Relaxed surfaces of CsLa12Zn6Ge5AsO13 (P21/m)

Miller indices refer to the conventional cell with roughly a = 7.2 Å, b = 4.1 Å, c = 50.8 Å, beta = 92.7°. A slab's termination, or an adsorbate's site, needn't be the most stable one. Unless it was free, the lattice is the bulk crystal's, which may come from another functional.

A (001) slab (2 As, 2 Cs, 10 Ge, 24 La, 26 O and 12 Zn atoms), relaxed in r2SCAN:
76
Lattice="4.1401 0 0 0 7.1668 0 0 0 67.0436" pbc="T T F"
Cs 3.105 3.033 8.404
Zn 3.105 0.511 10.993
Zn 1.035 4.235 11.09
As 1.035 1.797 11.154
Ge 3.105 5.346 11.255
La 3.105 3 13.524
La 1.035 6.554 13.508
O 3.105 0.623 14.139
O 1.035 4.15 14.168
O 3.105 2.989 15.942
O 1.035 6.564 15.922
La 3.105 0.598 16.512
La 1.035 4.177 16.533
Zn 3.105 2.984 18.934
Zn 1.035 6.569 18.934
Ge 1.035 1.789 18.954
Ge 3.105 5.375 18.959
La 3.105 0.595 21.343
La 1.035 4.18 21.343
O 3.105 2.985 21.963
O 1.035 6.569 21.965
O 3.105 0.596 23.749
O 1.035 4.179 23.748
La 3.105 2.985 24.351
La 1.035 6.568 24.352
Zn 3.105 0.596 26.755
Ge 1.035 1.79 26.763
Zn 1.035 4.179 26.756
Ge 3.105 5.373 26.764
La 3.105 2.985 29.167
La 1.035 6.569 29.162
O 3.105 0.597 29.77
O 1.035 4.178 29.773
O 1.035 6.567 31.548
O 3.105 2.987 31.558
La 3.105 0.592 32.138
La 1.035 4.184 32.139
O 1.035 1.78 33.527
O 3.105 5.387 33.516
La 3.105 2.983 34.904
La 1.035 6.575 34.906
O 3.105 0.599 35.496
O 1.035 4.18 35.485
O 3.105 2.989 37.271
O 1.035 6.57 37.274
La 3.105 0.598 37.882
La 1.035 4.182 37.876
Ge 1.035 1.794 40.279
Zn 3.105 2.988 40.288
Ge 3.105 5.377 40.28
Zn 1.035 6.571 40.288
La 3.105 0.599 42.692
La 1.035 4.182 42.693
O 3.105 2.988 43.296
O 1.035 6.571 43.295
O 3.105 0.598 45.079
O 1.035 4.182 45.081
La 3.105 2.987 45.701
La 1.035 6.571 45.701
Zn 3.105 0.598 48.11
Ge 1.035 1.792 48.084
Zn 1.035 4.182 48.109
Ge 3.105 5.378 48.089
La 3.105 2.99 50.511
La 1.035 6.569 50.532
O 3.105 0.603 51.121
O 1.035 4.178 51.101
O 3.105 3.017 52.876
O 1.035 6.544 52.904
La 3.105 0.613 53.536
La 1.035 4.167 53.519
Ge 1.035 1.821 55.789
As 3.105 5.37 55.89
Zn 3.105 2.931 55.953
Zn 1.035 6.656 56.051
Cs 1.035 4.134 58.64

A (21-2) slab (8 As, 8 Cs, 40 Ge, 96 La, 104 O and 48 Zn atoms), relaxed in r2SCAN:
304
Lattice="10.951 0 0 3.1519 50.8324 0 0 0 28.2631" pbc="T T F"
Cs 1.956 25.894 8.331
La 4.787 4.273 8.359
Ge 10.757 6.866 8.483
La 8.799 20.061 8.54
O 4.94 2.041 8.573
Zn 2.121 6.989 8.555
O 8.934 17.839 8.72
As 3.821 22.504 8.726
Ge 10.071 36.229 8.809
Zn 6.099 22.72 8.912
Zn 12.375 36.253 8.896
O 2.791 3.718 9.038
O 6.763 19.477 9.097
O 8.943 11.716 9.166
Ge 4.55 14.786 9.189
La 6.738 17.138 9.2
Ge 10.655 28.541 9.2
La 8.904 9.428 9.265
La 2.681 1.41 9.372
La 6.754 12.377 9.517
O 8.272 41.059 9.473
Zn 6.475 7.06 9.641
La 8.212 38.788 9.601
Ge 3.72 43.947 9.556
La 8.841 4.496 9.655
O 6.771 10.084 9.774
La 6.069 41.761 9.826
O 8.72 2.181 9.906
La 1.9 20.26 9.882
O 0.684 0.164 10.045
O 6.455 4.029 9.963
Ge 4.108 7.057 9.961
Zn 10.414 22.805 9.981
Cs 5.983 26.108 10.043
La 8.164 33.874 10.017
Zn 2.401 14.824 10.076
O 10.454 19.805 10.147
O 6.093 39.461 10.108
O 1.774 18.061 10.175
Ge 8.087 22.752 10.201
La 6.438 1.598 10.254
O 8.152 31.638 10.308
Zn 5.649 36.329 10.253
Ge 3.332 36.38 10.314
La 10.523 17.303 10.366
Zn 12.545 44.19 10.419
La 12.125 49.673 10.431
Zn 8.725 28.427 10.46
O 12.005 47.425 10.546
O 5.999 33.307 10.602
O 9.851 49.216 10.606
La 1.832 9.495 10.673
O 1.761 11.734 10.685
La 10.502 12.477 10.728
La 5.982 31.006 10.706
Ge 8.223 14.91 10.823
La 9.86 46.799 10.768
La 1.848 4.722 10.921
O 10.435 10.018 10.946
As 3.643 28.851 10.937
O 3.938 0.444 11.037
Zn 10.514 7.103 10.951
La 12.084 38.835 10.985
O 11.996 41.059 11.047
La 9.806 41.838 11.042
La 5.827 20.311 11.091
Zn 3.602 22.967 11.104
Zn 12.16 28.648 11.08
Ge 7.554 44.292 11.1
O 1.811 2.434 11.314
O 10.396 4.158 11.307
O 5.827 17.907 11.254
La 12.097 34.011 11.342
Zn 9.857 36.425 11.267
O 9.729 39.359 11.283
Zn 5.767 14.926 11.357
La 10.478 1.756 11.528
Ge 8.113 7.093 11.473
O 3.496 19.831 11.518
Zn 5.091 44.384 11.524
O 5.844 11.987 11.681
La 3.466 17.395 11.681
As 12.094 22.736 11.674
O 12.023 31.806 11.726
O 9.749 33.548 11.728
La 4.99 49.704 11.721
La 5.834 9.56 11.846
La 9.836 31.067 11.815
Ge 7.473 36.47 11.851
O 5.156 41.325 12.017
La 13.727 46.713 12.028
O 4.952 47.41 11.958
O 13.62 49.144 12.042
La 3.476 12.538 12.063
Cs 9.886 25.736 12.07
La 5.805 4.837 12.233
Ge 1.154 15.027 12.218
La 5.134 38.94 12.154
O 8.281 0.255 12.289
O 5.863 2.418 12.333
O 3.507 10.135 12.263
La 2.794 41.911 12.34
Zn 3.494 7.208 12.405
La 9.7 20.454 12.435
O 9.757 18.059 12.512
Ge 7.396 28.711 12.476
Zn 7.4 23.052 12.566
La 5.09 34.099 12.579
O 2.814 39.487 12.601
Ge 11.354 44.398 12.586
O 3.527 4.319 12.698
Zn 9.719 15.044 12.723
Zn 2.799 36.56 12.711
O 7.41 19.848 12.842
O 5.117 31.703 12.803
O 9.104 47.398 12.837
La 8.998 49.788 12.763
La 3.514 1.922 12.944
Ge 1.081 7.279 12.865
Zn 5.013 28.607 12.92
O 9.745 12.065 12.992
Ge 5.055 22.995 12.999
Zn 8.968 44.38 13.038
La 7.402 17.441 13.058
O 2.785 33.589 13.057
La 9.709 9.668 13.243
Cs 2.714 25.927 13.21
La 2.736 31.099 13.159
Ge 11.338 36.576 13.218
O 9.058 41.394 13.332
La 6.663 46.741 13.313
O 6.805 49.147 13.254
La 7.392 12.713 13.402
O 1.212 0.269 13.59
La 9.735 4.92 13.561
O 7.402 10.306 13.578
La 9.005 39.018 13.553
O 9.822 2.528 13.712
Ge 5.084 15.118 13.669
La 2.719 20.594 13.726
La 6.695 42.083 13.691
Zn 7.362 7.315 13.848
As 11.423 28.883 13.805
O 7.446 4.334 13.941
O 2.713 18.185 13.859
La 8.999 34.206 13.926
O 6.7 39.672 13.926
Ge 4.394 44.434 13.97
La 7.483 1.949 14.103
Zn 2.745 15.143 14.1
O 11.319 19.979 14.148
Zn 11.305 23.02 14.057
O 9.034 31.824 14.115
Zn 9.048 28.782 14.206
Zn 6.657 36.66 14.163
La 12.87 49.854 14.161
Ge 5.008 7.369 14.293
O 2.702 12.131 14.338
La 11.355 17.597 14.337
O 12.907 47.469 14.322
O 6.689 33.617 14.404
Zn 12.991 44.488 14.416
As 8.93 22.92 14.458
La 6.683 31.208 14.537
La 2.707 9.72 14.572
Ge 4.318 36.685 14.594
O 10.531 49.275 14.551
O 5.038 0.701 14.674
La 11.348 12.785 14.711
O 12.951 41.497 14.685
La 10.618 46.882 14.702
O 11.295 10.409 14.931
La 12.961 39.09 14.861
O 2.597 2.656 15.01
La 2.739 5.062 14.95
Ge 9.015 15.227 15.045
La 10.644 42.135 15.02
La 6.666 20.704 15.104
Cs 6.688 25.876 15.053
Zn 11.385 7.423 15.225
O 6.617 18.214 15.206
La 12.951 34.361 15.205
Zn 4.389 23.196 15.343
Ge 4.347 28.808 15.264
O 10.608 39.738 15.271
La 5.888 49.881 15.319
O 0.298 4.405 15.426
O 1.993 31.955 15.421
Ge 8.321 44.524 15.398
La 0.404 2.015 15.5
O 4.286 20.1 15.46
Zn 10.634 36.759 15.54
Zn 6.603 15.243 15.552
O 5.875 47.484 15.565
Ge 8.999 7.405 15.677
O 6.588 12.316 15.662
La 4.312 17.704 15.685
Zn 2.002 28.751 15.698
Ge 2.006 23.092 15.787
La 10.653 31.349 15.828
O 10.596 33.744 15.751
La 6.608 9.892 15.923
Zn 5.908 44.595 15.858
O 3.539 49.385 15.93
O 8.921 0.716 15.974
Ge 8.248 36.775 16.045
O 5.895 41.668 16
La 3.597 46.966 16.03
La 4.268 12.863 16.109
O 6.733 2.658 16.221
La 6.626 5.09 16.235
O 4.246 10.478 16.246
Cs 10.468 26.067 16.193
La 5.926 39.265 16.2
O 4.45 4.393 16.305
Ge 1.929 15.333 16.412
La 10.517 20.736 16.448
La 3.568 42.243 16.417
La 4.412 2.099 16.542
O 10.604 18.255 16.535
O 8.33 19.997 16.538
As 8.26 29.067 16.589
La 5.936 34.408 16.582
O 3.558 39.816 16.582
Zn 4.311 7.419 16.739
O 5.906 31.972 16.746
La 9.875 50.047 16.735
Ge 12.24 44.71 16.79
La 8.256 17.791 16.921
Zn 3.635 36.877 16.907
O 7.591 49.369 16.949
O 10.624 12.444 16.98
Zn 10.496 15.378 16.996
O 3.575 33.896 17.009
O 9.957 47.645 16.956
O 2.313 0.527 17.226
Ge 1.848 7.511 17.163
La 10.547 9.965 17.221
O 8.357 10.744 17.216
Zn 8.193 23.155 17.183
Zn 5.8 28.836 17.159
La 3.575 31.492 17.172
La 8.269 12.968 17.279
As 5.759 22.952 17.327
O 9.918 41.785 17.317
Zn 9.839 44.7 17.313
La 7.554 47.081 17.342
Ge 12.131 36.893 17.44
La 10.493 5.004 17.495
La 9.851 39.326 17.535
La 3.42 20.797 17.557
O 7.641 40.069 17.578
La 7.57 42.308 17.59
O 10.502 2.587 17.657
O 8.348 4.378 17.717
O 3.404 18.496 17.661
La 8.228 2.13 17.832
Zn 7.808 7.613 17.844
Zn 11.629 23.376 17.803
Ge 6.07 15.422 17.949
La 9.83 34.5 17.897
Zn 3.753 15.474 18.01
O 1.25 20.165 17.955
La 13.916 50.205 18.009
Ge 12.266 29.05 18.062
O 9.899 31.998 18.116
O 7.628 33.742 18.088
O 5.566 0.807 18.218
O 3.309 12.342 18.155
La 1.238 17.928 18.247
Cs 3.419 25.695 18.22
Zn 7.001 36.979 18.187
Zn 9.939 28.998 18.282
Ge 5.294 44.746 18.302
O 13.898 47.774 18.3
La 3.333 10.042 18.437
La 7.502 31.543 18.381
O 11.633 49.622 18.358
O 2.631 41.719 18.49
Zn 2.927 44.743 18.622
La 11.512 47.307 18.608
Ge 5.682 7.856 18.707
La 1.19 13.015 18.663
La 2.648 39.426 18.746
O 1.13 10.744 18.791
La 6.721 50.393 18.891
La 11.449 42.375 18.998
Ge 9.698 23.262 19.063
La 2.664 34.665 19.063
Ge 4.852 37.017 19.074
O 11.41 40.087 19.097
O 2.639 32.325 19.167
O 6.611 48.085 19.225
Zn 7.978 15.55 19.367
Zn 3.303 29.083 19.351
Ge 10.282 15.574 19.454
As 5.581 29.299 19.538
O 11.419 33.964 19.543
La 11.554 31.742 19.723
Zn 7.281 44.814 19.709
O 4.462 49.762 19.691
Ge 9.596 44.937 19.78
Cs 7.446 25.909 19.932
La 4.615 47.53 19.904

A (21-2) slab (8 As, 8 Cs, 40 Ge, 96 La, 104 O and 48 Zn atoms), relaxed in r2SCAN:
304
Lattice="10.951 0 0 3.1519 50.8324 0 0 0 28.2631" pbc="T T F"
Cs 1.728 25.538 8.25
La 4.798 4.295 8.374
Ge 10.782 6.88 8.51
O 4.95 2.06 8.582
Zn 2.147 7.001 8.584
La 8.811 20.065 8.555
O 8.941 17.835 8.735
As 3.865 22.473 8.758
Ge 10.076 36.217 8.795
Zn 12.38 36.244 8.88
Zn 6.144 22.706 8.953
O 2.8 3.734 9.051
O 6.767 19.473 9.109
O 8.948 11.715 9.187
Ge 4.553 14.783 9.209
La 6.746 17.141 9.21
Ge 10.666 28.394 9.195
La 8.909 9.426 9.285
La 2.692 1.428 9.377
O 8.277 41.051 9.449
La 6.758 12.377 9.536
Ge 3.711 43.899 9.536
Zn 6.495 7.061 9.635
La 8.217 38.778 9.581
La 8.848 4.519 9.665
O 6.775 10.084 9.794
La 6.08 41.753 9.802
O 8.729 2.199 9.91
La 1.899 20.261 9.885
Zn 10.465 22.719 9.881
O 0.689 0.175 10.046
O 6.464 4.043 9.981
Ge 4.126 7.063 9.999
Cs 5.919 26.087 10.035
La 8.174 33.863 10.002
Zn 2.401 14.82 10.093
O 6.1 39.456 10.088
O 1.777 18.056 10.185
O 10.45 19.793 10.18
Ge 8.126 22.749 10.241
Zn 5.656 36.323 10.228
La 6.45 1.617 10.261
O 8.168 31.617 10.287
Ge 3.338 36.374 10.297
La 10.526 17.303 10.382
Zn 8.71 28.446 10.448
Zn 12.537 44.196 10.402
La 12.129 49.681 10.425
O 12.016 47.429 10.526
O 6.014 33.296 10.591
O 9.858 49.216 10.6
La 1.837 9.496 10.696
O 1.766 11.735 10.706
La 10.506 12.477 10.748
La 5.986 31.001 10.696
Ge 8.225 14.907 10.841
La 9.866 46.804 10.753
La 1.855 4.734 10.935
As 3.641 28.869 10.922
O 3.943 0.451 11.043
Zn 10.52 7.11 10.976
O 10.44 10.019 10.97
La 12.088 38.834 10.963
O 12.001 41.062 11.017
La 9.807 41.834 11.02
La 5.828 20.31 11.1
Zn 3.587 22.946 11.13
Zn 12.176 28.656 11.072
Ge 7.557 44.293 11.069
O 1.818 2.443 11.321
O 10.403 4.169 11.322
O 5.832 17.904 11.269
La 12.099 34.007 11.328
Zn 9.859 36.421 11.252
O 9.734 39.356 11.261
Zn 5.77 14.927 11.374
La 10.483 1.768 11.532
Ge 8.119 7.101 11.5
O 3.5 19.827 11.533
Zn 5.099 44.383 11.499
O 5.849 11.986 11.703
La 3.468 17.396 11.689
As 12.083 22.72 11.685
O 12.021 31.797 11.704
O 9.749 33.539 11.718
La 4.991 49.712 11.715
La 9.834 31.071 11.828
Ge 7.474 36.466 11.832
La 5.838 9.559 11.863
O 4.953 47.413 11.934
Cs 9.879 25.708 12.03
O 5.156 41.325 11.99
La 13.727 46.72 12.024
O 13.62 49.148 12.037
La 3.481 12.539 12.084
La 5.134 38.936 12.133
La 5.808 4.848 12.244
Ge 1.155 15.025 12.238
O 8.28 0.262 12.283
O 5.867 2.427 12.342
O 3.512 10.137 12.291
La 2.795 41.907 12.323
Zn 3.496 7.213 12.433
La 9.7 20.458 12.442
O 9.757 18.058 12.535
Ge 7.391 28.693 12.462
Zn 7.398 23.052 12.586
La 5.095 34.096 12.565
O 2.813 39.487 12.578
Ge 11.351 44.404 12.559
O 3.532 4.326 12.717
Zn 9.719 15.044 12.741
Zn 2.8 36.555 12.693
O 5.119 31.702 12.79
O 9.102 47.399 12.822
La 8.997 49.79 12.754
Ge 1.085 7.284 12.894
O 7.411 19.848 12.863
Zn 5.005 28.613 12.907
La 3.519 1.928 12.951
O 9.747 12.065 13.015
Ge 5.053 22.994 13.016
O 2.785 33.586 13.038
Zn 8.965 44.381 13.012
La 7.404 17.443 13.072
Cs 2.712 25.921 13.204
La 2.738 31.103 13.151
Ge 11.339 36.575 13.199
O 6.804 49.147 13.245
La 9.712 9.669 13.263
O 9.057 41.392 13.305
La 6.662 46.742 13.295
La 7.394 12.714 13.422
La 9.005 39.015 13.532
O 1.21 0.27 13.59
La 9.738 4.924 13.574
O 7.404 10.306 13.606
O 9.823 2.53 13.72
Ge 5.085 15.117 13.687
La 2.72 20.593 13.729
La 6.694 42.079 13.67
As 11.419 28.87 13.782
Zn 7.367 7.319 13.869
O 2.712 18.185 13.873
La 8.998 34.208 13.916
O 6.698 39.67 13.901
Ge 4.39 44.433 13.94
O 7.447 4.338 13.959
La 7.483 1.949 14.107
Zn 2.746 15.145 14.118
Zn 11.311 23.026 14.065
O 9.034 31.821 14.091
Zn 6.656 36.658 14.145
O 11.319 19.982 14.172
Zn 9.042 28.777 14.198
La 12.87 49.854 14.156
Ge 5.012 7.37 14.323
La 11.355 17.595 14.347
O 12.906 47.465 14.304
O 2.704 12.133 14.362
O 6.69 33.618 14.39
Zn 12.986 44.484 14.394
As 8.934 22.933 14.481
La 6.682 31.209 14.534
O 10.53 49.272 14.543
La 2.708 9.724 14.594
Ge 4.317 36.685 14.576
O 5.041 0.701 14.673
La 11.348 12.787 14.731
O 12.949 41.497 14.657
La 10.615 46.879 14.689
La 12.959 39.088 14.841
O 2.598 2.656 15.018
La 2.74 5.061 14.968
O 11.296 10.411 14.958
La 10.641 42.134 15
Ge 9.014 15.228 15.064
La 6.664 20.7 15.112
Cs 6.69 25.882 15.06
O 6.617 18.217 15.226
Ge 4.349 28.809 15.247
La 12.949 34.36 15.191
O 10.606 39.738 15.248
Zn 11.388 7.422 15.251
La 5.883 49.875 15.312
O 0.3 4.404 15.441
Zn 4.397 23.189 15.356
O 1.991 31.955 15.4
Ge 8.317 44.519 15.369
La 0.405 2.013 15.509
O 4.283 20.101 15.473
Zn 10.634 36.759 15.522
O 5.87 47.477 15.546
Zn 6.602 15.247 15.57
Ge 9.002 7.399 15.705
O 6.589 12.316 15.685
La 4.307 17.707 15.698
Zn 2.004 28.751 15.677
O 10.596 33.745 15.728
Ge 2.011 23.11 15.801
La 10.653 31.345 15.821
Zn 5.907 44.59 15.83
La 6.607 9.896 15.94
O 3.535 49.375 15.921
O 8.921 0.708 15.98
Ge 8.247 36.777 16.025
O 5.89 41.666 15.973
La 3.594 46.955 16.019
La 4.268 12.867 16.13
O 6.733 2.655 16.227
La 6.626 5.083 16.239
Cs 10.474 26.095 16.233
La 5.921 39.264 16.179
O 4.449 4.39 16.329
O 4.246 10.478 16.273
Ge 1.928 15.337 16.431
La 10.519 20.732 16.436
La 3.564 42.244 16.4
La 4.411 2.09 16.548
O 10.604 18.264 16.545
O 8.332 20.006 16.559
As 8.27 29.083 16.578
La 5.934 34.407 16.574
O 3.553 39.817 16.561
O 5.902 31.976 16.73
La 9.87 50.035 16.731
Zn 4.303 7.42 16.764
Ge 12.234 44.702 16.763
La 8.254 17.796 16.935
Zn 3.632 36.875 16.889
O 9.95 47.634 16.941
O 7.584 49.36 16.942
O 10.619 12.447 17.002
Zn 10.494 15.382 17.011
O 3.57 33.899 16.994
Zn 5.815 28.857 17.133
O 2.307 0.52 17.22
Ge 1.845 7.51 17.194
La 10.546 9.969 17.243
O 8.352 10.74 17.246
Zn 8.177 23.146 17.191
La 3.574 31.493 17.164
La 8.265 12.969 17.3
As 5.761 22.934 17.341
O 9.913 41.784 17.293
Zn 9.834 44.693 17.287
La 7.547 47.069 17.328
Ge 12.128 36.896 17.422
La 10.487 4.999 17.51
La 9.847 39.326 17.515
La 3.416 20.802 17.567
O 7.636 40.068 17.557
La 7.565 42.307 17.567
O 10.495 2.587 17.663
O 8.337 4.374 17.737
O 3.389 18.507 17.672
La 8.224 2.122 17.838
Zn 11.643 23.357 17.815
Zn 7.816 7.607 17.861
La 9.827 34.5 17.881
Ge 6.064 15.429 17.967
Zn 3.746 15.48 18.035
O 12.185 20.186 17.976
Ge 12.227 29.054 18.022
La 13.903 50.186 18.002
O 9.903 32.01 18.083
O 7.625 33.747 18.078
O 5.561 0.795 18.217
O 3.302 12.347 18.175
Cs 3.483 25.716 18.228
Zn 7.001 36.982 18.17
La 1.229 17.94 18.261
Ge 5.276 44.739 18.264
O 13.89 47.76 18.282
Zn 9.888 29.084 18.382
La 7.503 31.542 18.378
O 11.624 49.604 18.353
La 3.322 10.05 18.461
O 2.627 41.719 18.469
Zn 2.907 44.742 18.628
La 11.505 47.284 18.598
Ge 5.691 7.904 18.727
La 1.185 13.025 18.682
La 2.644 39.426 18.727
O 1.125 10.752 18.814
La 6.71 50.375 18.886
La 11.445 42.377 18.978
Ge 9.687 23.409 19.068
La 2.656 34.662 19.053
Ge 4.849 37.02 19.054
O 11.405 40.088 19.076
O 2.635 32.33 19.154
O 6.602 48.069 19.212
Zn 3.258 29.097 19.31
Zn 7.973 15.559 19.383
Ge 10.277 15.586 19.468
As 5.537 29.33 19.506
O 11.412 33.968 19.528
La 11.542 31.738 19.708
Zn 7.255 44.802 19.679
O 4.452 49.743 19.681
Ge 9.571 44.923 19.754
La 4.604 47.507 19.889
Cs 7.674 26.265 20.013
